Relaxed surfaces of ZnMgO2Nd2As2 (P-4m2)

Miller indices refer to the conventional cell with roughly a = 4.0 Å, c = 9.1 Å. A slab's termination, or an adsorbate's site, needn't be the most stable one. Unless it was free, the lattice is the bulk crystal's, which may come from another functional.

A (102) slab (8 As, 4 Mg, 8 Nd, 8 O and 4 Zn atoms), relaxed in r2SCAN+rVV10 with the first 16 atoms held:
32
Lattice="4.0743 0 0 0 12.1749 0 0 0 26.1152" pbc="T T F"
Mg 2.037 5.358 10.787
O 2.037 11.445 10.787
As 2.037 2.805 11.229
Nd 2.037 9.222 11.526
Nd 0 0.13 11.562
As 0 6.547 11.859
Zn 0 3.994 12.301
O 0 10.082 12.301
Mg 2.037 2.631 13.814
O 2.037 8.718 13.814
As 2.037 0.078 14.256
Nd 2.037 6.495 14.553
Nd 0 9.578 14.589
As 0 3.82 14.886
Zn 0 1.267 15.328
O 0 7.355 15.328
O 2.037 1.913 7.79
Mg 2.037 8.069 7.76
As 2.037 5.523 8.158
Nd 0 2.783 8.514
As 0 9.318 8.643
Nd 2.037 11.897 8.572
Zn 0 6.64 9.209
O 0 0.604 9.267
O 2.037 6.033 16.854
Mg 2.037 12.139 16.899
Nd 2.037 3.816 17.558
Nd 0 6.879 17.559
As 2.037 9.495 17.586
As 0 1.147 17.894
Zn 0 10.751 18.12
O 0 4.686 18.283

A (112) slab (10 As, 5 Mg, 10 Nd, 10 O and 5 Zn atoms), relaxed in r2SCAN+rVV10:
40
Lattice="5.7619 0 0 0 10.7252 0 0 0 26.4261" pbc="T T F"
As 1.323 9.839 7.918
Nd 4.337 3.956 8.176
Mg 2.822 7.845 8.235
O 2.976 2.318 8.417
O 5.685 2.317 8.42
As 1.468 5.611 8.58
Zn 0.182 7.909 8.603
Nd 4.335 0.509 8.937
Nd 1.45 2.42 10.09
As 4.262 8.176 10.391
Zn 2.851 6.097 10.735
O 2.889 0.705 10.789
O 5.738 0.726 10.805
Mg 0.028 6.102 10.755
As 4.334 3.992 11.164
Nd 1.424 9.722 11.359
Nd 4.307 0.911 12.616
As 1.442 6.657 12.848
Zn 0.055 4.534 13.213
Mg 2.864 4.534 13.213
O 2.875 9.897 13.213
O 5.739 9.897 13.213
As 1.442 2.412 13.578
Nd 4.307 8.157 13.81
Nd 1.424 10.072 15.067
As 4.334 5.077 15.262
O 5.738 8.342 15.621
O 2.889 8.363 15.637
Mg 0.028 2.967 15.672
Zn 2.851 2.971 15.691
As 4.262 0.892 16.035
Nd 1.45 6.648 16.336
Nd 4.335 8.559 17.489
Zn 0.182 1.159 17.823
As 1.468 3.458 17.846
O 2.976 6.751 18.009
O 5.685 6.751 18.006
Mg 2.822 1.224 18.191
Nd 4.337 5.113 18.25
As 1.323 9.955 18.508

A (103) slab (10 As, 5 Mg, 10 Nd, 10 O and 5 Zn atoms), relaxed in r2SCAN+rVV10 with the first 13 atoms held:
40
Lattice="4.0743 0 0 0 15.2062 0 0 0 27.7138" pbc="T T F"
Nd 2.037 7.384 11.752
Nd 0 10.398 12.401
As 2.037 13.085 12.607
Mg 2.037 0.469 12.683
O 0 8.072 12.683
O 2.037 6.434 13.894
Zn 0 14.038 13.894
As 0 1.421 13.97
Nd 2.037 4.109 14.176
Nd 0 7.123 14.825
As 2.037 9.81 15.031
O 0 4.797 15.106
Mg 2.037 12.4 15.106
As 2.037 4.771 7.668
Mg 2.037 7.286 7.831
Zn 0 5.6 9.043
As 0 8.285 9.015
O 2.037 12.971 9.045
Nd 2.037 10.696 9.446
Nd 0 13.701 9.903
Mg 2.037 3.711 10.011
As 2.037 1.107 10.183
O 0 11.437 10.323
Zn 0 2.076 11.318
As 0 4.668 11.52
O 2.037 9.738 11.527
Zn 0 10.703 16.348
O 2.037 3.195 16.39
As 0 13.357 16.415
Nd 2.037 0.881 16.519
Nd 0 3.94 17.198
O 0 1.593 17.628
Mg 2.037 9.091 17.57
As 2.037 6.397 17.774
Zn 0 7.508 18.544
O 2.037 15.022 18.702
As 0 10.038 18.831
Nd 2.037 12.604 18.845
Nd 0 0.298 19.532
O 0 13.289 19.771

A (101) slab (6 As, 3 Mg, 6 Nd, 6 O and 3 Zn atoms), relaxed in r2SCAN+rVV10 with the first 8 atoms held:
24
Lattice="4.0743 0 0 0 9.9212 0 0 0 25.7577" pbc="T T F"
Nd 2.037 1.396 11.475
O 0 2.451 11.95
Mg 2.037 7.411 11.95
As 0 8.871 12.608
As 2.037 5.115 13.15
O 2.037 1.614 13.808
Zn 0 6.575 13.808
Nd 0 2.669 14.283
Nd 2.037 2.944 8.02
O 0 3.905 8.231
Mg 2.037 9.043 8.254
As 0 0.567 8.733
As 2.037 6.774 9.391
Zn 0 8.154 10.084
O 2.037 3.31 10.163
Nd 0 4.422 10.555
Nd 2.037 9.583 15.23
O 0 0.783 15.63
Mg 2.037 5.825 15.671
As 0 7.244 16.299
As 2.037 3.574 17.168
Zn 0 4.936 17.3
O 2.037 0.2 17.558
Nd 0 1.159 17.781

A (100) slab (12 As, 6 Mg, 12 Nd, 12 O and 6 Zn atoms), relaxed in r2SCAN+rVV10 with the first 24 atoms held:
48
Lattice="4.0743 0 0 0 18.0919 0 0 0 27.7429" pbc="T T F"
Mg 2.037 0 11.834
As 0 1.601 11.834
O 2.037 4.523 11.834
Nd 0 5.68 11.834
Mg 2.037 9.046 11.834
As 0 10.647 11.834
O 2.037 13.569 11.834
Nd 0 14.726 11.834
Zn 0 0 13.871
Nd 2.037 3.366 13.871
O 0 4.523 13.871
As 2.037 7.445 13.871
Zn 0 9.046 13.871
Nd 2.037 12.412 13.871
O 0 13.569 13.871
As 2.037 16.491 13.871
Mg 2.037 0 15.909
As 0 1.601 15.909
O 2.037 4.523 15.909
Nd 0 5.68 15.909
Mg 2.037 9.046 15.909
As 0 10.647 15.909
O 2.037 13.569 15.909
Nd 0 14.726 15.909
O 2.037 4.736 7.803
Mg 2.037 0.104 7.91
As 0 1.572 7.989
Nd 0 5.661 7.958
As 2.037 7.792 9.429
Nd 2.037 3.287 9.718
O 0 4.573 9.83
As 2.037 16.385 9.832
Zn 0 17.914 9.836
Zn 0 9.017 9.893
O 0 13.339 9.85
Nd 2.037 12.43 9.981
Nd 2.037 3.384 17.762
Zn 0 18.063 17.85
O 0 4.293 17.893
As 2.037 7.339 17.911
Zn 0 8.868 17.907
O 0 13.619 17.913
Nd 2.037 12.333 18.025
As 2.037 16.838 18.314
Mg 2.037 9.15 19.833
As 0 10.618 19.754
Nd 0 14.707 19.785
O 2.037 13.782 19.94
